Relaxed surfaces of Mo7Mg3O24 (P21)

Miller indices refer to the conventional cell with roughly a = 9.4 Å, b = 9.5 Å, c = 13.0 Å, beta = 90.3°. A slab's termination, or an adsorbate's site, needn't be the most stable one. Unless it was free, the lattice is the bulk crystal's, which may come from another functional.

A (001) slab with CH3 added as an adsorbate (CH3Mg6Mo14O48, net moment 1 μB), relaxed in r2SCAN+U with the first 20 atoms held:
72
Lattice="9.4545 0 0 0 9.5015 0 0 0 27.3432" pbc="T T F"
O 5.471 4.612 6.146
O 8.604 9.347 6.075
O 5.727 1.865 6.9
O 8.404 6.664 6.877
Mo 7.973 8.315 7.248
Mo 6.173 3.558 7.282
O 7.959 3.762 7.297
O 6.239 8.517 7.382
Mg 4.773 0.378 7.698
Mg 9.324 5.066 7.69
O 3.051 1.58 7.96
O 1.488 6.416 8.044
O 1.192 3.666 8.437
O 3.507 8.359 8.425
O 5.527 3.961 8.905
O 8.801 8.752 8.962
Mo 2.136 2.41 9.163
Mo 2.537 7.151 9.211
O 5.305 0.776 9.575
O 8.682 5.558 9.566
O 0.961 1.142 9.968
O 3.521 5.957 9.987
O 3.162 3.059 10.399
O 1.422 8.015 10.475
Mg 4.75 4.41 10.624
Mo 9.418 9.222 10.602
O 7.908 0.789 10.96
Mo 6.056 1.143 11.098
O 6.316 5.748 11.09
Mo 8.021 5.957 11.116
O 8.414 7.714 11.434
O 5.809 2.8 11.532
O 5.423 0.111 12.344
O 0.611 0.161 12.417
O 8.712 4.918 12.418
O 4.005 4.908 12.495
O 0.964 2.895 13.486
O 3.622 7.569 13.468
Mo 1.358 1.166 13.732
Mo 3.307 5.882 13.732
O 3.067 0.94 13.771
O 1.455 5.552 13.809
Mg 4.707 9.203 14.221
Mo 9.414 4.505 14.262
O 7.95 3.309 14.59
O 6.286 7.96 14.736
O 5.822 1.294 14.984
O 8.384 5.966 14.989
O 0.671 0.644 15.231
O 3.999 5.406 15.251
Mo 6.844 2.422 15.814
Mo 7.294 7.146 15.897
O 0.727 4.097 15.985
O 3.866 8.862 16.108
O 5.865 3.556 16.697
O 8.265 8.307 16.763
O 7.868 1.579 16.94
O 6.276 6.284 17.017
Mg 0.063 0.347 17.12
Mg 4.603 5.101 17.113
Mo 1.408 3.594 17.649
O 3.152 3.867 17.703
Mo 3.254 8.359 17.657
O 1.522 8.591 17.691
O 1.079 1.88 17.91
O 3.609 6.672 17.914
H 4.129 1.863 18.592
O 0.642 4.493 18.863
H 5.696 1.084 18.953
O 4.072 9.325 18.995
C 4.634 1.114 19.203
H 4.517 1.364 20.257

A (001) slab with CH3 added as an adsorbate (CH3Mg6Mo14O48, net moment 1 μB), relaxed in r2SCAN+U with the first 20 atoms held:
72
Lattice="9.4545 0 0 0 9.5015 0 0 0 27.3432" pbc="T T F"
O 5.471 4.612 6.146
O 8.604 9.347 6.075
O 5.727 1.865 6.9
O 8.404 6.664 6.877
Mo 7.973 8.315 7.248
Mo 6.173 3.558 7.282
O 7.959 3.762 7.297
O 6.239 8.517 7.382
Mg 4.773 0.378 7.698
Mg 9.324 5.066 7.69
O 3.051 1.58 7.96
O 1.488 6.416 8.044
O 1.192 3.666 8.437
O 3.507 8.359 8.425
O 5.527 3.961 8.905
O 8.801 8.752 8.962
Mo 2.136 2.41 9.163
Mo 2.537 7.151 9.211
O 5.305 0.776 9.575
O 8.682 5.558 9.566
O 0.968 1.141 9.981
O 3.522 5.957 9.986
O 3.165 3.06 10.394
O 1.42 8.014 10.477
Mg 4.752 4.407 10.626
Mo 9.419 9.223 10.603
O 7.913 0.797 10.95
Mo 6.061 1.143 11.095
O 6.318 5.735 11.106
Mo 8.022 5.958 11.116
O 8.404 7.715 11.43
O 5.807 2.796 11.537
O 5.447 0.098 12.337
O 0.582 0.154 12.437
O 8.741 4.923 12.405
O 3.975 4.867 12.493
O 3.632 7.555 13.374
O 0.97 2.885 13.5
O 3.084 0.942 13.671
Mo 1.378 1.157 13.726
Mo 3.316 5.883 13.717
O 1.463 5.546 13.86
Mg 4.69 9.197 14.2
Mo 9.403 4.498 14.255
O 7.935 3.3 14.531
O 6.288 8.008 14.777
O 5.751 1.334 14.947
O 8.354 5.963 14.966
O 4.067 5.468 15.226
O 0.79 0.621 15.269
Mo 6.814 2.433 15.761
Mo 7.312 7.162 15.901
O 0.667 4.083 16.002
O 3.705 8.82 15.989
O 5.899 3.602 16.657
O 8.344 8.291 16.751
O 7.847 1.563 16.855
O 6.304 6.314 17.037
Mg 0.037 0.41 17.097
Mg 4.623 5.108 17.098
Mo 1.409 3.61 17.643
O 3.151 3.844 17.581
Mo 3.314 8.367 17.634
O 3.654 6.672 17.919
O 1.011 1.917 17.961
O 1.419 8.61 17.984
O 4.22 9.291 18.724
O 0.745 4.601 18.854
H 1.048 7.014 19.284
C 0.934 8.098 19.256
H 9.327 8.341 19.342
H 1.478 8.573 20.074

A (001) slab with CH3 added as an adsorbate (CH3Mg6Mo14O48, net moment 1 μB), relaxed in r2SCAN+U with the first 20 atoms held:
72
Lattice="9.4545 0 0 0 9.5015 0 0 0 27.3432" pbc="T T F"
O 5.471 4.612 6.146
O 8.604 9.347 6.075
O 5.727 1.865 6.9
O 8.404 6.664 6.877
Mo 7.973 8.315 7.248
Mo 6.173 3.558 7.282
O 7.959 3.762 7.297
O 6.239 8.517 7.382
Mg 4.773 0.378 7.698
Mg 9.324 5.066 7.69
O 3.051 1.58 7.96
O 1.488 6.416 8.044
O 1.192 3.666 8.437
O 3.507 8.359 8.425
O 5.527 3.961 8.905
O 8.801 8.752 8.962
Mo 2.136 2.41 9.163
Mo 2.537 7.151 9.211
O 5.305 0.776 9.575
O 8.682 5.558 9.566
O 0.959 1.143 9.967
O 3.519 5.956 9.988
O 3.161 3.059 10.401
O 1.421 8.014 10.473
Mg 4.749 4.41 10.624
Mo 9.418 9.222 10.602
O 7.908 0.788 10.965
Mo 6.055 1.142 11.099
O 6.315 5.749 11.086
Mo 8.019 5.959 11.114
O 8.41 7.715 11.432
O 5.806 2.798 11.533
O 5.418 0.11 12.344
O 0.618 0.153 12.415
O 8.712 4.92 12.416
O 4.012 4.916 12.498
O 0.952 2.888 13.477
O 3.608 7.579 13.465
Mo 1.361 1.163 13.729
Mo 3.311 5.89 13.733
O 3.072 0.951 13.772
O 1.461 5.545 13.816
Mg 4.708 9.201 14.229
Mo 9.414 4.502 14.255
O 7.939 3.327 14.587
O 6.264 7.934 14.735
O 5.852 1.275 14.982
O 8.405 5.984 14.981
O 0.675 0.638 15.227
O 4.008 5.425 15.254
Mo 6.849 2.423 15.813
Mo 7.297 7.143 15.89
O 0.721 4.081 15.981
O 3.853 8.892 16.113
O 5.846 3.537 16.694
O 8.251 8.324 16.749
O 7.897 1.606 16.937
O 6.303 6.258 17.014
Mg 0.064 0.345 17.117
Mg 4.613 5.106 17.114
Mo 1.407 3.583 17.642
O 3.142 3.898 17.702
Mo 3.245 8.366 17.659
O 1.509 8.565 17.683
O 1.12 1.858 17.897
O 3.645 6.69 17.918
H 4.22 1.836 18.461
O 0.622 4.457 18.862
O 4.039 9.339 19.008
C 4.189 1.21 19.353
H 5.12 1.312 19.911
H 3.348 1.517 19.976
